Relaxed point defects in Sr2Si (Fm-3m)

Each is one defect in a periodic cell, named by the atoms that it adds and removes. Nearby atoms may have rearranged, and its site needn't be the most stable one. Unless it was free, the lattice is the bulk crystal's, which may come from another functional.

One Sr vacancy (Si36Sr71, charge -2), relaxed in r2SCAN:
107
Lattice="0 -7.6289 15.2578 15.2578 0 7.6289 -7.6289 15.2578 0" pbc="T T T"
Sr -1.913 9.526 1.911
Sr -5.721 13.721 1.913
Sr -1.924 5.74 1.968
Si 3.814 7.564 3.799
Si -3.855 7.68 3.842
Si 0.028 11.377 3.822
Si 3.954 -0.139 3.953
Si -0.132 3.947 3.952
Sr 1.915 1.907 5.351
Sr 5.755 1.846 5.736
Sr 9.548 1.904 5.716
Sr 1.855 5.726 5.743
Sr 5.707 5.682 5.684
Sr -1.914 9.533 5.745
Sr 1.909 9.502 5.719
Sr 5.714 9.473 5.699
Sr 1.911 13.326 5.714
Sr 1.969 -1.923 5.753
Sr -1.913 1.965 5.751
Sr -1.965 5.77 5.792
Sr -5.734 9.552 5.78
Sr -1.846 13.29 5.783
Si 0.011 0.005 7.599
Si 3.828 3.814 7.583
Si 11.484 3.819 7.629
Si 7.635 7.638 7.627
Si 3.799 11.392 7.612
Si 7.696 -0.008 7.655
Si -0.017 7.643 7.68
Si -3.806 11.416 7.695
Sr 1.934 1.913 9.402
Sr 1.913 -1.901 9.547
Sr 5.747 -1.901 9.538
Sr 9.572 -1.904 9.538
Sr -1.904 1.907 9.547
Sr 5.78 1.92 9.52
Sr 9.688 1.922 9.536
Sr 13.726 1.909 9.536
Sr 1.906 5.715 9.541
Sr 5.716 5.722 9.497
Sr 9.543 5.774 9.533
Sr 1.906 9.537 9.535
Sr 5.728 9.532 9.535
Sr 5.718 13.329 9.484
Sr -1.929 5.729 9.598
Sr -1.909 9.534 9.571
Sr 9.531 9.67 9.561
Sr -5.735 9.535 9.687
Si 3.844 0.041 11.392
Si 11.509 0.015 11.441
Si -0.001 3.809 11.434
Si 7.649 3.841 11.43
Si 3.815 7.629 11.442
Si 0.051 11.461 11.429
Si -0.003 -3.815 11.483
Si -3.83 7.63 11.508
Si 7.629 11.49 11.455
Sr 1.971 -1.89 13.332
Sr 9.6 -1.886 13.342
Sr 13.391 -1.869 13.337
Sr 5.793 -1.849 13.303
Sr 1.905 1.901 13.299
Sr 5.735 1.937 13.328
Sr 9.552 1.927 13.342
Sr -5.779 5.692 13.342
Sr 1.87 5.727 13.348
Sr 5.703 5.741 13.331
Sr -1.886 9.587 13.345
Sr 5.721 9.574 13.343
Sr -1.881 -1.932 13.376
Sr -1.904 1.904 13.371
Sr -1.944 5.736 13.39
Sr 9.506 5.744 13.362
Sr 1.912 9.538 13.357
Sr 1.906 -5.72 13.729
Si 3.954 -3.682 15.126
Si 7.673 0.032 15.234
Si 3.802 3.794 15.231
Si 11.436 -3.813 15.263
Si 0.001 -0.039 15.253
Si -3.82 3.844 15.267
Si 11.412 3.838 15.299
Si -0.045 7.617 15.258
Si 7.603 7.642 15.277
Sr 5.753 -1.9 17.106
Sr 5.714 1.893 17.145
Sr 5.7 5.709 17.134
Sr 5.355 -5.728 17.165
Sr 9.405 -5.747 17.159
Sr 1.909 -2.285 17.164
Sr 9.548 -1.909 17.166
Sr 13.373 -1.909 17.167
Sr 1.909 1.755 17.15
Sr 9.538 1.906 17.165
Sr -1.892 5.69 17.225
Sr 1.892 5.665 17.153
Sr 9.517 5.73 17.18
Sr 5.671 9.54 17.172
Si 7.607 3.772 19.039
Si 3.765 7.601 19.031
Si 7.601 -3.825 19.066
Si 11.449 -0.006 19.077
Sr 5.674 5.652 20.922
Sr 13.334 -5.783 20.961
Sr 9.54 -1.929 20.981
Sr 9.538 1.898 20.981
Si 7.497 7.491 22.754
